Relaxed surfaces of FeCoSi2 (Fm-3m)

Miller indices refer to the conventional cell with roughly a = 5.5 Å. A slab's termination, or an adsorbate's site, needn't be the most stable one. Unless it was free, the lattice is the bulk crystal's, which may come from another functional.

A (110) slab (4 Co, 4 Fe and 8 Si atoms, net moment 1.5 μB), relaxed in RPBE:
16
Lattice="3.95 0 0 0 5.5862 0 0 0 20.0651" pbc="T T F"
Si 1.975 1.426 6.979
Si 1.975 4.16 6.979
Fe 0 0 7.146
Co 0 2.793 7.196
Si 0 1.391 9.015
Si 0 4.195 9.015
Co 1.975 0 9.087
Fe 1.975 2.793 9.112
Fe 0 0 10.953
Co 0 2.793 10.978
Si 1.975 1.402 11.05
Si 1.975 4.184 11.05
Co 1.975 0 12.869
Fe 1.975 2.793 12.919
Si 0 1.367 13.086
Si 0 4.219 13.086

A (110) slab with H added as an adsorbate (8 Co, 8 Fe, 1 H and 16 Si atoms, net moment 2.1 μB), relaxed in RPBE with the first 16 atoms held:
33
Lattice="3.95 5.5862 0 -3.95 5.5862 0 0 0 20.0651" pbc="T T F"
Si -1.975 4.16 5.729
Si 1.975 4.16 5.729
Si -1.975 7.012 5.729
Si 1.975 7.012 5.729
Fe 0 0 5.896
Co 0 2.793 5.946
Fe 0 5.586 5.896
Co 0 8.379 5.946
Si 0 1.391 7.765
Si 0 4.195 7.765
Co -1.975 5.586 7.837
Co 1.975 5.586 7.837
Si 0 6.978 7.765
Si 0 9.781 7.765
Fe -1.975 2.793 7.862
Fe 1.975 2.793 7.862
Fe -0.001 0 9.706
Co -0.033 2.793 9.741
Fe -0.001 5.586 9.706
Co 0.032 8.379 9.741
Si -1.975 4.216 9.793
Si 1.975 4.181 9.787
Si -1.975 6.991 9.787
Si 1.975 6.956 9.793
Fe 1.974 2.793 11.642
Co -1.977 5.609 11.621
Co 1.974 5.564 11.621
Fe 1.973 8.379 11.683
Si -0.005 1.399 11.833
Si -0.005 4.188 11.833
Si 0.002 6.983 11.833
Si 0.002 9.775 11.832
H -1.972 2.794 13.207

A (110) slab with H added as an adsorbate (8 Co, 8 Fe, 1 H and 16 Si atoms, net moment 2.6 μB), relaxed in RPBE with the first 16 atoms held:
33
Lattice="3.95 5.5862 0 -3.95 5.5862 0 0 0 20.0651" pbc="T T F"
Si -1.975 4.16 5.729
Si 1.975 4.16 5.729
Si -1.975 7.012 5.729
Si 1.975 7.012 5.729
Fe 0 0 5.896
Co 0 2.793 5.946
Fe 0 5.586 5.896
Co 0 8.379 5.946
Si 0 1.391 7.765
Si 0 4.195 7.765
Co -1.975 5.586 7.837
Co 1.975 5.586 7.837
Si 0 6.978 7.765
Si 0 9.781 7.765
Fe -1.975 2.793 7.862
Fe 1.975 2.793 7.862
Co 0 2.793 9.726
Fe -3.917 5.586 9.728
Fe -0.033 5.586 9.726
Co 0 8.38 9.726
Si -1.975 4.175 9.797
Si 1.975 4.187 9.792
Si -1.975 6.997 9.797
Si 1.975 6.986 9.792
Co 1.974 5.586 11.61
Fe 1.975 2.796 11.659
Co -1.974 5.586 11.707
Fe 1.975 8.377 11.659
Si -0.015 1.38 11.808
Si 0.013 4.206 11.807
Si 0.013 6.966 11.807
Si -0.015 9.792 11.808
H -1.953 5.586 13.205

A (110) slab with H added as an adsorbate (8 Co, 8 Fe, 1 H and 16 Si atoms, net moment 2.5 μB), relaxed in RPBE with the first 16 atoms held:
33
Lattice="3.95 5.5862 0 -3.95 5.5862 0 0 0 20.0651" pbc="T T F"
Si -1.975 4.16 5.729
Si 1.975 4.16 5.729
Si -1.975 7.012 5.729
Si 1.975 7.012 5.729
Fe 0 0 5.896
Co 0 2.793 5.946
Fe 0 5.586 5.896
Co 0 8.379 5.946
Si 0 1.391 7.765
Si 0 4.195 7.765
Co -1.975 5.586 7.837
Co 1.975 5.586 7.837
Si 0 6.978 7.765
Si 0 9.781 7.765
Fe -1.975 2.793 7.862
Fe 1.975 2.793 7.862
Co 0.002 2.8 9.738
Fe -3.941 5.583 9.716
Fe -0.009 5.583 9.716
Co -0.002 8.386 9.738
Si -1.975 4.193 9.8
Si 1.975 4.174 9.794
Si -1.975 6.986 9.774
Si 1.975 6.986 9.793
Co 1.975 5.547 11.61
Fe -1.975 2.821 11.671
Co -1.975 5.662 11.656
Fe -1.975 8.304 11.679
Si -0.056 1.376 11.762
Si 0.056 6.962 11.762
Si 0.008 4.207 11.852
Si -0.008 9.794 11.852
H -1.975 6.885 12.784
